Relaxed structures from a DFT study of CCHCHCCHCO adsorbed on Ir(111)

They can include metastable forms and reference structures, such as a clean host or a free molecule. Learned potentials proposed many of the starting structures, and made any amorphous part.

A slab (C6H3Ir96O), relaxed in rev-vdW-DF2 with the first 64 atoms held:
106
Lattice="10.9144 0 0 -5.4572 9.4522 0 0 0 27.5" pbc="T T F"
Ir 1.364 0.788 6
Ir 4.093 0.788 6
Ir 6.822 0.788 6
Ir 9.55 0.788 6
Ir 0 3.151 6
Ir 2.729 3.151 6
Ir 5.457 3.151 6
Ir 8.186 3.151 6
Ir -1.364 5.514 6
Ir 1.364 5.514 6
Ir 4.093 5.514 6
Ir 6.822 5.514 6
Ir -2.729 7.877 6
Ir 0 7.877 6
Ir 2.729 7.877 6
Ir 5.457 7.877 6
Ir 0 0 8.228
Ir 2.729 0 8.228
Ir 5.457 0 8.228
Ir 8.186 0 8.228
Ir -1.364 2.363 8.228
Ir 1.364 2.363 8.228
Ir 4.093 2.363 8.228
Ir 6.822 2.363 8.228
Ir -2.729 4.726 8.228
Ir 0 4.726 8.228
Ir 2.729 4.726 8.228
Ir 5.457 4.726 8.228
Ir -4.093 7.089 8.228
Ir -1.364 7.089 8.228
Ir 1.364 7.089 8.228
Ir 4.093 7.089 8.228
Ir 0 1.575 10.456
Ir 2.729 1.575 10.456
Ir 5.457 1.575 10.456
Ir 8.186 1.575 10.456
Ir -1.364 3.938 10.456
Ir 1.364 3.938 10.456
Ir 4.093 3.938 10.456
Ir 6.822 3.938 10.456
Ir -2.729 6.301 10.456
Ir 0 6.301 10.456
Ir 2.729 6.301 10.456
Ir 5.457 6.301 10.456
Ir -4.093 8.665 10.456
Ir -1.364 8.665 10.456
Ir 1.364 8.665 10.456
Ir 4.093 8.665 10.456
Ir 1.364 0.788 12.684
Ir 4.093 0.788 12.684
Ir 6.822 0.788 12.684
Ir 9.55 0.788 12.684
Ir 0 3.151 12.684
Ir 2.729 3.151 12.684
Ir 5.457 3.151 12.684
Ir 8.186 3.151 12.684
Ir -1.364 5.514 12.684
Ir 1.364 5.514 12.684
Ir 4.093 5.514 12.684
Ir 6.822 5.514 12.684
Ir -2.729 7.877 12.684
Ir 0 7.877 12.684
Ir 2.729 7.877 12.684
Ir 5.457 7.877 12.684
Ir 0 0.008 14.908
Ir 8.191 0.011 14.911
Ir -1.359 2.369 14.876
Ir 1.352 2.36 14.905
Ir 4.091 2.361 14.899
Ir 6.83 2.378 14.908
Ir -2.722 4.72 14.911
Ir 0.005 4.727 14.912
Ir 2.728 4.723 14.895
Ir 5.479 4.717 14.908
Ir -4.081 7.079 14.923
Ir -1.361 7.073 14.917
Ir 1.362 7.088 14.886
Ir 4.101 7.088 14.899
Ir -2.728 9.443 14.886
Ir 0.002 9.445 14.894
Ir 8.118 1.53 17.123
Ir 2.719 1.567 17.084
Ir 5.42 1.556 17.068
Ir 1.434 3.95 17.079
Ir 4.105 3.931 17.079
Ir 2.733 6.301 17.076
Ir 5.439 6.295 17.076
Ir 4.099 8.615 17.074
Ir -4.087 8.667 17.082
Ir -1.363 8.696 17.074
Ir 1.369 8.658 17.062
Ir 0.042 1.525 17.21
Ir 6.765 3.908 17.222
Ir -1.269 3.972 17.161
Ir -2.757 6.333 17.182
Ir 0.04 6.318 17.207
C 9.563 2.338 18.367
C -2.318 4.694 18.732
C -0.651 6.491 19.142
C 8.374 2.321 19.181
C 7.688 3.649 19.213
C -2.074 6.017 19.23
H 8.167 1.567 19.945
H 6.998 3.854 20.041
H -2.664 6.41 20.068
O -0.033 6.976 20.059

A slab (C6H3Ir96O), relaxed in rev-vdW-DF2 with the first 64 atoms held:
106
Lattice="10.9144 0 0 -5.4572 9.4522 0 0 0 27.5" pbc="T T F"
Ir 1.364 0.788 6
Ir 4.093 0.788 6
Ir 6.822 0.788 6
Ir 9.55 0.788 6
Ir 0 3.151 6
Ir 2.729 3.151 6
Ir 5.457 3.151 6
Ir 8.186 3.151 6
Ir -1.364 5.514 6
Ir 1.364 5.514 6
Ir 4.093 5.514 6
Ir 6.822 5.514 6
Ir -2.729 7.877 6
Ir 0 7.877 6
Ir 2.729 7.877 6
Ir 5.457 7.877 6
Ir 0 0 8.228
Ir 2.729 0 8.228
Ir 5.457 0 8.228
Ir 8.186 0 8.228
Ir -1.364 2.363 8.228
Ir 1.364 2.363 8.228
Ir 4.093 2.363 8.228
Ir 6.822 2.363 8.228
Ir -2.729 4.726 8.228
Ir 0 4.726 8.228
Ir 2.729 4.726 8.228
Ir 5.457 4.726 8.228
Ir -4.093 7.089 8.228
Ir -1.364 7.089 8.228
Ir 1.364 7.089 8.228
Ir 4.093 7.089 8.228
Ir 0 1.575 10.456
Ir 2.729 1.575 10.456
Ir 5.457 1.575 10.456
Ir 8.186 1.575 10.456
Ir -1.364 3.938 10.456
Ir 1.364 3.938 10.456
Ir 4.093 3.938 10.456
Ir 6.822 3.938 10.456
Ir -2.729 6.301 10.456
Ir 0 6.301 10.456
Ir 2.729 6.301 10.456
Ir 5.457 6.301 10.456
Ir -4.093 8.665 10.456
Ir -1.364 8.665 10.456
Ir 1.364 8.665 10.456
Ir 4.093 8.665 10.456
Ir 1.364 0.788 12.684
Ir 4.093 0.788 12.684
Ir 6.822 0.788 12.684
Ir 9.55 0.788 12.684
Ir 0 3.151 12.684
Ir 2.729 3.151 12.684
Ir 5.457 3.151 12.684
Ir 8.186 3.151 12.684
Ir -1.364 5.514 12.684
Ir 1.364 5.514 12.684
Ir 4.093 5.514 12.684
Ir 6.822 5.514 12.684
Ir -2.729 7.877 12.684
Ir 0 7.877 12.684
Ir 2.729 7.877 12.684
Ir 5.457 7.877 12.684
Ir 0.007 0.008 14.885
Ir 2.743 0.011 14.901
Ir 5.462 0.002 14.908
Ir 8.191 0.013 14.891
Ir 1.372 2.37 14.902
Ir 4.106 2.354 14.894
Ir 6.827 2.353 14.893
Ir 9.545 2.365 14.904
Ir -0.014 4.723 14.93
Ir 2.754 4.713 14.912
Ir 5.453 4.706 14.926
Ir 8.183 4.718 14.928
Ir -4.088 7.089 14.893
Ir -1.363 7.106 14.896
Ir 1.368 7.096 14.899
Ir 4.094 7.089 14.891
Ir 0.03 1.558 17.063
Ir 2.655 1.632 17.15
Ir -1.293 3.972 17.134
Ir 1.364 3.972 17.067
Ir 6.814 4.017 17.118
Ir 0 6.343 17.076
Ir 2.741 6.309 17.081
Ir 5.45 6.347 17.071
Ir -2.718 6.36 17.068
Ir -4.125 8.648 17.077
Ir 1.435 8.642 17.078
Ir 4.099 8.688 17.074
Ir 5.549 1.514 17.217
Ir 8.222 1.58 17.186
Ir 4.05 3.98 17.243
Ir -1.355 8.636 17.212
C 4.083 0.756 18.405
C 5.588 2.805 18.773
C 8.094 2.896 18.764
C 3.437 1.769 19.195
C 6.807 3.406 19.228
O -1.738 3.478 19.18
C 4.231 3.033 19.256
H 2.681 1.556 19.955
H 6.814 4.162 20.023
H 4.039 3.731 20.08

A slab (C6H3Ir96O), relaxed in rev-vdW-DF2 with the first 64 atoms held:
106
Lattice="10.9144 0 0 -5.4572 9.4522 0 0 0 27.5" pbc="T T F"
Ir 1.364 0.788 6
Ir 4.093 0.788 6
Ir 6.822 0.788 6
Ir 9.55 0.788 6
Ir 0 3.151 6
Ir 2.729 3.151 6
Ir 5.457 3.151 6
Ir 8.186 3.151 6
Ir -1.364 5.514 6
Ir 1.364 5.514 6
Ir 4.093 5.514 6
Ir 6.822 5.514 6
Ir -2.729 7.877 6
Ir 0 7.877 6
Ir 2.729 7.877 6
Ir 5.457 7.877 6
Ir 0 0 8.228
Ir 2.729 0 8.228
Ir 5.457 0 8.228
Ir 8.186 0 8.228
Ir -1.364 2.363 8.228
Ir 1.364 2.363 8.228
Ir 4.093 2.363 8.228
Ir 6.822 2.363 8.228
Ir -2.729 4.726 8.228
Ir 0 4.726 8.228
Ir 2.729 4.726 8.228
Ir 5.457 4.726 8.228
Ir -4.093 7.089 8.228
Ir -1.364 7.089 8.228
Ir 1.364 7.089 8.228
Ir 4.093 7.089 8.228
Ir 0 1.575 10.456
Ir 2.729 1.575 10.456
Ir 5.457 1.575 10.456
Ir 8.186 1.575 10.456
Ir -1.364 3.938 10.456
Ir 1.364 3.938 10.456
Ir 4.093 3.938 10.456
Ir 6.822 3.938 10.456
Ir -2.729 6.301 10.456
Ir 0 6.301 10.456
Ir 2.729 6.301 10.456
Ir 5.457 6.301 10.456
Ir -4.093 8.665 10.456
Ir -1.364 8.665 10.456
Ir 1.364 8.665 10.456
Ir 4.093 8.665 10.456
Ir 1.364 0.788 12.684
Ir 4.093 0.788 12.684
Ir 6.822 0.788 12.684
Ir 9.55 0.788 12.684
Ir 0 3.151 12.684
Ir 2.729 3.151 12.684
Ir 5.457 3.151 12.684
Ir 8.186 3.151 12.684
Ir -1.364 5.514 12.684
Ir 1.364 5.514 12.684
Ir 4.093 5.514 12.684
Ir 6.822 5.514 12.684
Ir -2.729 7.877 12.684
Ir 0 7.877 12.684
Ir 2.729 7.877 12.684
Ir 5.457 7.877 12.684
Ir 0.009 0.002 14.901
Ir 2.73 -0.001 14.9
Ir 5.467 0.004 14.889
Ir 8.2 0.003 14.897
Ir -1.352 2.389 14.923
Ir 1.36 2.374 14.893
Ir 4.098 2.37 14.888
Ir 6.839 2.361 14.887
Ir -2.726 4.721 14.9
Ir -0.008 4.72 14.886
Ir 2.719 4.723 14.907
Ir 5.462 4.739 14.916
Ir -4.07 7.066 14.944
Ir -1.352 7.075 14.904
Ir 1.367 7.08 14.912
Ir 4.106 7.079 14.89
Ir 0.003 1.546 17.08
Ir 8.198 1.544 17.075
Ir 2.73 1.581 17.087
Ir 5.467 1.567 17.064
Ir 4.058 3.918 17.079
Ir 6.755 3.88 17.095
Ir 2.784 6.319 17.069
Ir 0.045 6.389 17.112
Ir -4.085 8.686 17.086
Ir -1.347 8.723 17.067
Ir 1.391 8.683 17.073
Ir 4.114 8.654 17.081
Ir 1.412 3.914 17.197
Ir 5.482 6.296 17.244
Ir -2.692 6.389 17.183
Ir -1.442 3.89 17.293
C 0.056 4.709 18.383
C -2.528 4.975 18.75
C 7.013 4.542 19.084
C 5.983 5.654 19.154
C -0.292 5.839 19.212
C -1.735 5.985 19.373
H 6.908 3.784 19.874
H 0.407 6.316 19.902
O 5.421 6.047 20.145
H -2.157 6.656 20.128

A slab (C6H3Ir96O), relaxed in rev-vdW-DF2 with the first 64 atoms held:
106
Lattice="10.9144 0 0 -5.4572 9.4522 0 0 0 27.5" pbc="T T F"
Ir 1.364 0.788 6
Ir 4.093 0.788 6
Ir 6.822 0.788 6
Ir 9.55 0.788 6
Ir 0 3.151 6
Ir 2.729 3.151 6
Ir 5.457 3.151 6
Ir 8.186 3.151 6
Ir -1.364 5.514 6
Ir 1.364 5.514 6
Ir 4.093 5.514 6
Ir 6.822 5.514 6
Ir -2.729 7.877 6
Ir 0 7.877 6
Ir 2.729 7.877 6
Ir 5.457 7.877 6
Ir 0 0 8.228
Ir 2.729 0 8.228
Ir 5.457 0 8.228
Ir 8.186 0 8.228
Ir -1.364 2.363 8.228
Ir 1.364 2.363 8.228
Ir 4.093 2.363 8.228
Ir 6.822 2.363 8.228
Ir -2.729 4.726 8.228
Ir 0 4.726 8.228
Ir 2.729 4.726 8.228
Ir 5.457 4.726 8.228
Ir -4.093 7.089 8.228
Ir -1.364 7.089 8.228
Ir 1.364 7.089 8.228
Ir 4.093 7.089 8.228
Ir 0 1.575 10.456
Ir 2.729 1.575 10.456
Ir 5.457 1.575 10.456
Ir 8.186 1.575 10.456
Ir -1.364 3.938 10.456
Ir 1.364 3.938 10.456
Ir 4.093 3.938 10.456
Ir 6.822 3.938 10.456
Ir -2.729 6.301 10.456
Ir 0 6.301 10.456
Ir 2.729 6.301 10.456
Ir 5.457 6.301 10.456
Ir -4.093 8.665 10.456
Ir -1.364 8.665 10.456
Ir 1.364 8.665 10.456
Ir 4.093 8.665 10.456
Ir 1.364 0.788 12.684
Ir 4.093 0.788 12.684
Ir 6.822 0.788 12.684
Ir 9.55 0.788 12.684
Ir 0 3.151 12.684
Ir 2.729 3.151 12.684
Ir 5.457 3.151 12.684
Ir 8.186 3.151 12.684
Ir -1.364 5.514 12.684
Ir 1.364 5.514 12.684
Ir 4.093 5.514 12.684
Ir 6.822 5.514 12.684
Ir -2.729 7.877 12.684
Ir 0 7.877 12.684
Ir 2.729 7.877 12.684
Ir 5.457 7.877 12.684
Ir 0.003 0.008 14.897
Ir 8.189 0.01 14.902
Ir -1.358 2.37 14.876
Ir 1.356 2.358 14.904
Ir 4.095 2.362 14.896
Ir 6.833 2.374 14.905
Ir -2.722 4.715 14.904
Ir -0.002 4.717 14.914
Ir 2.73 4.721 14.895
Ir 5.485 4.709 14.917
Ir -4.086 7.08 14.91
Ir -1.365 7.076 14.896
Ir 1.352 7.08 14.892
Ir 4.094 7.085 14.893
Ir -2.707 9.437 14.919
Ir -0.006 9.442 14.909
Ir 8.122 1.522 17.113
Ir 2.721 1.583 17.084
Ir 5.431 1.578 17.062
Ir 4.11 3.933 17.084
Ir 1.429 3.951 17.08
Ir -2.795 6.335 17.12
Ir 2.724 6.299 17.083
Ir 5.432 6.297 17.07
Ir 1.395 8.649 17.054
Ir 4.101 8.613 17.069
Ir -4.107 8.669 17.071
Ir -1.335 8.717 17.144
Ir 0.053 1.515 17.198
Ir -1.272 3.958 17.197
Ir 0.038 6.29 17.198
Ir 6.786 3.914 17.267
C 9.583 2.293 18.365
C -2.366 4.586 18.78
C -1.207 6.806 18.754
C 8.403 2.21 19.189
C -2.279 5.946 19.232
O -1.179 8.044 19.155
C 7.708 3.519 19.288
H 8.233 1.425 19.929
H -2.929 6.328 20.028
H 7.009 3.691 20.114

A slab (C6H3Ir96O), relaxed in rev-vdW-DF2 with the first 64 atoms held:
106
Lattice="10.9144 0 0 -5.4572 9.4522 0 0 0 27.5" pbc="T T F"
Ir 1.364 0.788 6
Ir 4.093 0.788 6
Ir 6.822 0.788 6
Ir 9.55 0.788 6
Ir 0 3.151 6
Ir 2.729 3.151 6
Ir 5.457 3.151 6
Ir 8.186 3.151 6
Ir -1.364 5.514 6
Ir 1.364 5.514 6
Ir 4.093 5.514 6
Ir 6.822 5.514 6
Ir -2.729 7.877 6
Ir 0 7.877 6
Ir 2.729 7.877 6
Ir 5.457 7.877 6
Ir 0 0 8.228
Ir 2.729 0 8.228
Ir 5.457 0 8.228
Ir 8.186 0 8.228
Ir -1.364 2.363 8.228
Ir 1.364 2.363 8.228
Ir 4.093 2.363 8.228
Ir 6.822 2.363 8.228
Ir -2.729 4.726 8.228
Ir 0 4.726 8.228
Ir 2.729 4.726 8.228
Ir 5.457 4.726 8.228
Ir -4.093 7.089 8.228
Ir -1.364 7.089 8.228
Ir 1.364 7.089 8.228
Ir 4.093 7.089 8.228
Ir 0 1.575 10.456
Ir 2.729 1.575 10.456
Ir 5.457 1.575 10.456
Ir 8.186 1.575 10.456
Ir -1.364 3.938 10.456
Ir 1.364 3.938 10.456
Ir 4.093 3.938 10.456
Ir 6.822 3.938 10.456
Ir -2.729 6.301 10.456
Ir 0 6.301 10.456
Ir 2.729 6.301 10.456
Ir 5.457 6.301 10.456
Ir -4.093 8.665 10.456
Ir -1.364 8.665 10.456
Ir 1.364 8.665 10.456
Ir 4.093 8.665 10.456
Ir 1.364 0.788 12.684
Ir 4.093 0.788 12.684
Ir 6.822 0.788 12.684
Ir 9.55 0.788 12.684
Ir 0 3.151 12.684
Ir 2.729 3.151 12.684
Ir 5.457 3.151 12.684
Ir 8.186 3.151 12.684
Ir -1.364 5.514 12.684
Ir 1.364 5.514 12.684
Ir 4.093 5.514 12.684
Ir 6.822 5.514 12.684
Ir -2.729 7.877 12.684
Ir 0 7.877 12.684
Ir 2.729 7.877 12.684
Ir 5.457 7.877 12.684
Ir 8.187 0.004 14.897
Ir -1.361 2.368 14.905
Ir 1.367 2.356 14.89
Ir 4.097 2.355 14.89
Ir 6.833 2.363 14.901
Ir -2.721 4.735 14.89
Ir -0.011 4.733 14.899
Ir 2.728 4.724 14.897
Ir 5.476 4.74 14.899
Ir -4.074 7.089 14.922
Ir -1.378 7.085 14.928
Ir 1.353 7.085 14.894
Ir 4.102 7.092 14.892
Ir -5.445 9.446 14.917
Ir -2.725 9.434 14.913
Ir -0.008 9.447 14.895
Ir 8.194 1.528 17.075
Ir 0.014 1.574 17.083
Ir 2.73 1.616 17.07
Ir 5.472 1.581 17.066
Ir 1.374 3.937 17.081
Ir 4.099 3.932 17.076
Ir 6.773 3.896 17.125
Ir 0.052 6.309 17.084
Ir 2.731 6.3 17.076
Ir 5.397 6.307 17.079
Ir 1.377 8.656 17.077
Ir 4.093 8.655 17.078
Ir -1.297 3.89 17.165
Ir -4.095 8.678 17.181
Ir -1.329 8.685 17.178
Ir -2.726 6.306 17.291
C 8.208 4.545 18.397
C -3.203 6.912 19.125
C -2.002 9 19.088
C -3.386 8.345 19.201
C 7.886 4.665 19.782
O 3.988 0.158 19.98
H -3.988 8.754 20.028
C -3.323 5.961 20.163
H 7.864 3.795 20.441
H 7.307 6.244 21.179
